Relaxed structures: amorphous Ge40Sb15S45

A learned potential made each cell by melting and quenching, and set its density. DFT then relaxed only the atoms.

A cell of the glass (32 Ge, 36 S and 12 Sb atoms), relaxed in r2SCAN-D3:
80
Lattice="12.7538 0 0 0 12.7538 0 0 0 12.7538" pbc="T T T"
Ge 0.158 9.9 0.215
S 11.002 0.469 0.561
S 5.411 3.401 0.679
Ge 4.202 12.43 0.65
S 9.107 3.283 1.027
S 2.336 9.906 0.956
Sb 10.986 4.894 1.142
Ge 7.259 6.188 1.488
S 2.329 0.833 1.645
Sb 6.158 1.267 1.92
Ge 3.696 6.652 1.907
Ge 9.637 8.923 1.953
Ge 1.728 3.101 2.078
Sb 5.804 8.37 2.104
S 12.007 8.656 2.086
S 9.408 6.499 2.394
Ge 4.072 4.244 2.491
Ge 2.106 9.827 3.202
Ge 9.674 12.002 3.348
S 12.025 12.089 3.435
S 2.278 7.406 3.524
Sb 6.475 4.642 3.584
S 4.239 10.664 3.591
S 4.794 1.367 3.945
Ge 2.458 0.449 4.028
S 9.606 9.769 4.3
S 1.609 2.651 4.359
Sb 12.195 9.884 4.419
S 11.054 3.528 4.706
Sb 6.312 7.267 4.765
Ge 8.827 2.641 4.915
S 9.224 0.358 5.528
Sb 3.61 6.971 5.737
Ge 4.485 10.817 5.831
S 6.661 10.395 6.024
Ge 5.578 1.568 6.254
S 10.942 6.735 6.299
Sb 12.683 2.625 6.432
S 4.153 3.54 6.508
S 3.101 9.26 6.644
S 3.87 12.738 6.805
Ge 10.907 0.599 7.005
Ge 10.828 4.616 6.964
S 8.578 3.533 7.24
S 11.754 11.292 7.19
S 5.075 6.587 8.198
Ge 6.985 9.689 8.192
Sb 8.149 7.258 8.369
Ge 10.818 7.842 8.416
Ge 0.866 12.202 8.398
Ge 9.138 1.693 8.526
Ge 4.289 4.449 8.508
S 8.553 11.239 8.915
Sb 1.01 8.182 9.062
S 2.17 4.655 9.217
Ge 7.048 0.392 9.283
S 11.168 5.715 9.48
Ge 3.739 7.895 9.562
Sb 4.886 10.343 9.669
Ge 12.39 2.51 9.777
S 5.642 3.4 9.913
S 1.429 10.471 9.854
S 12.024 0.182 10.077
S 10.028 2.94 10.317
Ge 7.844 7.648 11.023
S 3.91 0.697 11.33
Ge 8.835 11.155 11.33
Ge 2.205 4.356 11.482
S 4.375 6.872 11.471
Ge 4.186 2.857 11.562
Ge 11.191 6.426 11.627
Ge 0.494 7.788 11.644
S 7.671 0.637 11.677
S 9.934 8.297 11.727
S 0.36 3.107 11.926
Sb 6.498 9.779 11.912
S 7.607 5.669 12.07
Ge 9.601 1.744 12.214
Ge 0.236 12.544 12.234
Ge 2.425 6.601 12.549

A cell of the glass (32 Ge, 36 S and 12 Sb atoms), relaxed in r2SCAN-D3:
80
Lattice="12.7538 0 0 0 12.7538 0 0 0 12.7538" pbc="T T T"
S 5.949 7.68 0.033
Sb 3.551 0.37 0.149
Sb 2.959 4.293 0.176
S 10.076 2.517 0.346
Ge 11.515 9.542 0.397
S 0.235 7.69 0.679
Ge 8.46 4.137 0.802
Sb 9.248 0.323 0.945
Ge 3.909 7.911 0.939
S 1.51 10.666 1.241
Ge 0.162 2.369 1.272
S 10.268 5.58 1.646
S 2.608 2.592 1.903
S 3.204 6.006 1.91
Ge 8.885 7.566 1.865
S 11.187 12.447 2.319
Ge 4.775 12.384 2.435
S 5.866 1.722 2.583
Ge 6.326 10.357 2.626
S 10.651 8.941 2.754
S 4.394 8.961 2.925
Ge 2.226 10.086 3.492
S 9.03 3.069 3.753
Ge 10.439 10.938 3.835
S 6.047 5.183 3.981
Ge 7.551 1.448 4.1
Sb 0.422 4.765 4.08
S 3.26 12.27 4.109
Ge 4.715 3.279 4.282
S 0.705 7.148 4.372
Ge 7.998 4.743 4.919
Ge 8.4 12.029 4.859
S 9.057 6.669 4.964
S 6.506 10.733 5.002
S 1.92 3.703 5.73
S 6.207 2.065 5.941
S 11.412 4.442 5.907
Sb 12.17 10.611 5.923
S 11.398 0.872 6.06
Ge 12.261 7.918 6.134
Ge 4.472 11.671 6.203
S 3.475 9.552 6.277
Ge 10.392 6.342 6.89
Sb 5.191 7.965 6.95
Ge 7.656 3.572 7.035
Ge 9.478 12.737 6.957
S 3.23 6.46 7.199
Ge 0.319 3.594 7.314
Ge 1.274 7.528 7.946
Ge 0.016 1.104 7.965
S 6.473 5.104 8.152
S 8.91 9.168 8.186
Ge 10.531 10.846 8.192
Ge 8.884 1.906 8.351
S 6.722 11.88 8.667
S 0.659 5.462 8.889
S 1.459 11.184 9.022
Ge 3.014 4.903 9.126
Sb 3.89 1.44 9.194
Ge 3.846 11.43 9.238
S 5.398 8.722 9.373
Sb 11.039 2.1 9.853
Ge 1.336 9.145 9.935
Ge 7.597 10.048 9.892
Ge 7.642 0.659 10.04
S 11.893 9.048 10.264
S 1.871 2.204 10.427
Ge 6.516 4.657 10.401
Sb 10.364 6.945 10.505
Ge 5.368 6.86 10.78
S 3.134 6.537 10.857
Sb 10.05 12.3 10.852
S 8.63 4.929 11.209
Sb 5.664 2.033 11.348
S 4.196 10.97 11.682
Sb 0.842 0.488 11.968
S 9.385 8.362 12.329
Ge 2.47 9.457 12.321
S 0.411 4.247 12.424
Ge 11.746 6.045 12.674

A cell of the glass (32 Ge, 36 S and 12 Sb atoms), relaxed in r2SCAN-D3:
80
Lattice="12.7538 0 0 0 12.7538 0 0 0 12.7538" pbc="T T T"
S 7.416 1.502 0.118
S 2.713 7.475 0.119
Ge 5.165 7.228 0.269
S 8.337 11.018 0.267
Ge 9.869 1.097 0.545
Sb 11.997 9.374 0.509
Ge 2.23 0.319 0.715
Ge 6.371 12.19 0.818
S 2.92 10.968 1.291
Sb 7.667 3.495 1.639
Sb 3.511 2.58 2.116
S 10.105 3.066 2.059
S 1.128 3.102 2.388
Sb 11.937 7.06 2.373
S 9.517 7.123 2.729
S 5.949 5.765 3.321
S 2.466 6.422 3.32
S 4.776 9.273 3.284
Ge 6.974 0.094 3.389
Ge 8.632 9.218 3.373
S 9.249 12.674 3.36
S 6.72 2.425 3.585
Ge 3.941 4.767 3.729
S 3.641 0.785 3.835
S 12.112 0.927 4.33
Ge 9.854 1.974 4.303
Ge 5.613 7.611 4.53
Ge 0.877 2.657 4.567
S 12.243 8.205 4.564
Sb 2.849 10.13 4.567
S 12.415 4.458 5.14
Ge 2.334 7.497 5.297
S 7.61 8.175 5.252
Ge 9.993 10.555 5.393
Ge 2.966 1.856 5.701
Ge 10.547 6.961 5.745
Ge 6.394 12.248 5.872
Sb 4.442 4.067 6.258
S 4.423 7.128 6.335
Sb 12.153 12.093 6.355
Ge 1.017 5.686 6.45
Sb 4.422 10.695 6.916
S 8.339 11.403 6.872
S 6.465 1.497 6.958
S 10.218 8.896 7.096
S 2.407 4.44 7.649
Sb 2.838 0.154 7.745
S 9.235 3.978 7.93
S 12.165 6.309 7.919
Ge 7.95 9.114 7.878
S 12.471 2.588 8.227
Ge 11.174 0.736 8.515
Ge 8.203 6.11 8.766
Ge 5.076 1.354 8.866
Ge 11.282 4.371 8.926
S 6.009 5.511 8.872
Sb 8.728 1.779 9.215
Sb 0.045 10.126 9.203
S 3.172 8.296 9.395
S 5.955 12.076 9.546
S 9.096 9.497 10.13
Ge 2.48 10.245 10.316
Ge 1.464 1.484 10.547
Ge 3.121 4.63 10.549
Ge 6.508 4.073 10.58
Ge 11.539 11.982 10.618
Ge 2.005 6.93 10.73
Sb 12.064 7.825 10.807
Ge 8.913 11.703 10.821
S 8.526 5.603 11.071
S 10.271 2.433 11.205
S 5.978 8.49 11.264
Ge 4.614 11.503 11.311
Ge 10.792 4.754 11.43
S 3.644 0.882 11.628
S 1.383 3.583 11.579
Ge 8.125 8.545 12.129
S 4.901 4.873 12.228
S 0.115 0.304 12.261
Ge 1.818 9.606 12.656

A cell of the glass (32 Ge, 36 S and 12 Sb atoms), relaxed in r2SCAN-D3:
80
Lattice="12.7538 0 0 0 12.7538 0 0 0 12.7538" pbc="T T T"
S 3.985 10.584 0.188
Sb 10.124 12.714 0.392
Ge 7.059 4.265 0.53
S 10.749 5.75 0.455
Sb 9.287 9.968 0.592
S 1.713 3.077 0.717
Ge 3.557 6.362 0.736
Ge 5.809 9.257 0.714
Ge 1.921 0.684 0.818
Sb 12.69 9.844 0.994
Ge 3.847 3.103 1.221
Ge 6.269 0.18 1.417
Ge 2.498 9.796 1.72
S 7.432 2.21 1.885
S 4.089 1.076 2.165
S 4.486 4.825 2.382
S 3.312 7.884 2.487
Ge 10.283 5.537 2.588
S 0.476 0.324 2.66
S 8.087 5.675 2.98
S 10.751 3.421 3.149
Sb 7.012 9.996 3.07
S 11.312 7.246 3.556
S 9.76 0.414 4.013
Ge 2.841 10.787 3.951
Sb 8.601 2.573 4.056
Ge 7.783 7.573 4.19
Ge 12.06 10.69 4.449
Sb 1.952 0.49 4.611
S 1.294 9.308 4.836
Ge 5.09 10.46 4.878
Sb 5.905 0.27 5.049
Ge 8.289 11.741 4.994
S 5.915 6.756 5.104
Ge 9.998 7.491 5.419
S 12.501 4.876 5.814
Ge 12.352 2.568 6.008
S 10.727 9.539 6.211
S 0.299 12.157 6.203
Ge 5.588 8.541 6.404
S 4.021 4.232 6.894
Ge 1.689 10.297 6.998
Ge 10.906 5.895 7.178
S 7.563 8.821 7.379
Ge 9.562 12.276 7.392
Ge 7.093 0.323 7.461
S 10.456 2.375 7.542
Ge 1.503 4.879 7.699
Sb 3.697 0.078 7.771
S 3.889 7.902 7.752
S 1.18 2.498 7.997
Ge 12.324 9.344 7.962
S 6.819 2.451 8.247
Ge 4.585 2.554 8.441
Ge 4.479 5.826 8.457
S 12.283 7.153 8.46
S 5.713 11.71 8.619
Ge 9.663 4.303 8.839
S 6.566 5.682 9.1
Ge 12.035 1.975 9.393
S 9.111 11.154 9.364
Sb 6.939 8.088 9.72
S 2.436 12.278 9.819
Ge 11.196 10.454 9.857
S 3.014 5.377 10.112
S 11.691 4.194 10.211
S 1.361 9.083 10.302
Ge 3.425 10.198 10.33
S 9.117 7.153 10.402
Ge 3.212 3.106 10.519
Sb 8.587 1.024 10.898
Ge 10.547 8.644 11.313
Ge 5.897 0.57 11.652
S 8.62 3.458 11.65
Sb 12.481 11.942 11.68
Sb 0.197 7.602 11.966
S 5.23 2.995 12.08
S 7.193 10.341 12.062
Ge 10.902 3.507 12.442
S 5.703 7.217 12.667

A cell of the glass (32 Ge, 36 S and 12 Sb atoms), relaxed in r2SCAN-D3:
80
Lattice="12.7538 0 0 0 12.7538 0 0 0 12.7538" pbc="T T T"
S 1.497 3.037 0.029
Ge 4.855 8.879 0.026
Ge 12.215 10.946 0.312
S 1.196 6.612 0.552
S 11.116 4.809 0.747
S 4.735 4.999 0.86
Ge 3.354 12.558 0.965
S 6.715 8.267 1.321
S 6.322 12.616 1.317
Ge 12.616 1.803 1.369
S 0.954 12.342 1.387
S 4.016 10.277 1.815
Ge 12.127 6.413 2.037
Ge 8.065 11.387 2.147
Ge 10.396 8.352 2.17
Sb 7.467 2.815 2.278
Sb 3.466 3.405 2.254
S 11.521 10.261 2.484
Sb 9.581 0.789 2.777
Ge 2.003 9.661 2.81
S 8.359 5.024 2.899
Ge 2.505 5.374 3.878
S 0.226 5.511 3.911
Ge 7.59 9.662 3.942
Ge 3.174 7.802 4.103
S 9.301 8.145 4.134
Sb 5.455 3.127 4.338
Ge 6.656 5.548 4.331
Ge 5.734 7.93 4.434
S 1.453 0.429 4.49
S 4.774 12.21 4.529
Ge 2.654 11.288 4.768
S 11.72 2.596 5.531
Ge 10.197 0.761 5.657
S 2.86 4.179 5.837
S 8.039 10.966 5.81
S 2.099 7.849 6.127
Ge 5.969 11.637 6.312
Sb 0.754 1.241 6.68
Sb 7.789 4.916 6.67
S 5.896 7.87 6.713
S 11.784 12.108 6.812
Ge 2.503 9.919 6.934
S 9.091 1.488 7.521
Ge 4.928 9.756 7.475
Ge 10.51 3.467 7.572
S 10.669 7.425 7.641
Sb 3.703 5.529 7.845
Sb 5.798 1.099 8.013
S 3.507 0.24 8.192
Ge 5.893 3.948 8.25
Ge 8.621 6.809 8.393
Ge 0.94 9.803 8.888
Ge 11.332 8.947 9.14
Ge 11.013 12.608 9.111
S 12.105 2.819 9.184
S 9.793 10.54 9.314
S 6.137 10 9.358
Sb 0.278 5.071 9.506
S 2.583 4.23 9.607
S 0.556 11.798 9.861
Ge 7.314 8.172 10.043
S 9.072 5.308 10.141
S 5.642 6.623 10.247
Ge 2.38 0.73 10.273
S 2.049 8.427 10.27
Ge 6.917 4.738 10.392
Ge 6.459 0.777 10.614
S 8.488 1.705 10.767
S 11.443 7.889 11.146
S 3.452 11.765 11.531
S 4.957 2.041 11.744
Sb 6.226 11.236 11.953
S 11.538 1.317 12.081
Ge 0.674 8.69 12.103
Ge 0.212 4.744 12.206
Sb 9.055 10.813 12.48
Ge 6.252 3.68 12.59
Ge 9.474 0.863 12.675
Sb 8.75 7.913 12.679

A cell of the glass (32 Ge, 36 S and 12 Sb atoms), relaxed in r2SCAN-D3:
80
Lattice="12.7538 0 0 0 12.7538 0 0 0 12.7538" pbc="T T T"
S 7.297 10.116 0.022
Ge 12.331 5.335 0.07
S 11.272 3.252 0.38
S 3.785 6.03 0.359
Ge 3.718 10.643 0.448
S 8.39 5.53 0.734
S 1.157 8.427 1.066
Ge 7.982 1.337 1.215
Ge 9.236 3.513 1.255
Ge 10.317 6.635 1.326
Ge 1.432 10.637 1.258
S 4.666 12.579 1.267
S 9.956 8.821 1.405
S 9.728 0.012 1.675
S 4.63 9.061 1.919
Ge 2.905 7.396 2.181
Ge 2.357 2.371 2.33
S 0.488 0.946 2.419
S 1.054 4.186 3.038
S 6.798 1.584 3.268
S 9.66 3.649 3.498
Sb 1.546 11.658 3.725
S 12.491 7.066 3.779
S 7.795 11.065 3.755
Ge 7.516 8.78 4.127
Ge 5.727 12.211 4.051
Ge 12.439 2.428 4.197
S 12.046 10.785 4.161
Sb 10.127 6.518 4.34
Ge 3.541 1.826 4.592
S 4.193 4.107 4.587
Ge 2.28 5.575 4.585
Ge 8.379 2.33 4.782
S 2.373 9.094 4.882
Ge 0.131 8.903 5.009
S 9.592 8.728 5.177
S 9.875 0.829 5.403
S 7.223 5.71 5.514
S 1.466 1.863 5.837
Ge 8.708 11.649 5.94
S 6.238 8.949 6.344
S 6.536 0.013 6.438
Ge 7.237 3.711 6.608
Ge 1.292 4.019 6.89
Ge 10.757 6.111 6.94
Sb 4.633 3.209 7.03
S 11.622 4.026 7.224
Ge 12.258 8.029 7.195
Ge 2.787 9.282 7.296
S 1.303 11.098 7.287
Ge 6.846 6.926 7.407
Sb 5.763 10.936 7.913
S 1.464 7.498 8.062
S 10.966 9.423 8.367
Sb 4.534 5.774 8.57
Ge 9.25 0.44 8.936
Sb 9.086 6.672 8.938
Ge 12.525 10.929 8.868
Sb 8.409 3.878 9.031
S 11.609 0.153 9.102
Ge 2.076 1.073 9.127
S 1.568 3.433 9.182
S 7.8 10.985 9.335
S 4.498 1.481 9.406
Ge 11.788 3.591 9.775
S 11.875 5.779 10.515
Sb 6.181 4.855 10.684
Sb 4.061 9.179 10.816
S 0.677 10.304 10.813
Sb 2.663 6.637 10.947
Ge 6.207 11.225 11.1
S 9.173 0.93 11.201
Ge 4.822 2.603 11.373
S 1.898 0.682 11.58
Ge 9.421 9.414 11.942
Ge 0.09 11.932 12.273
Ge 10.205 12.01 12.325
Ge 6.104 0.667 12.428
Sb 2.285 3.01 12.365
Sb 5.827 7.786 12.64
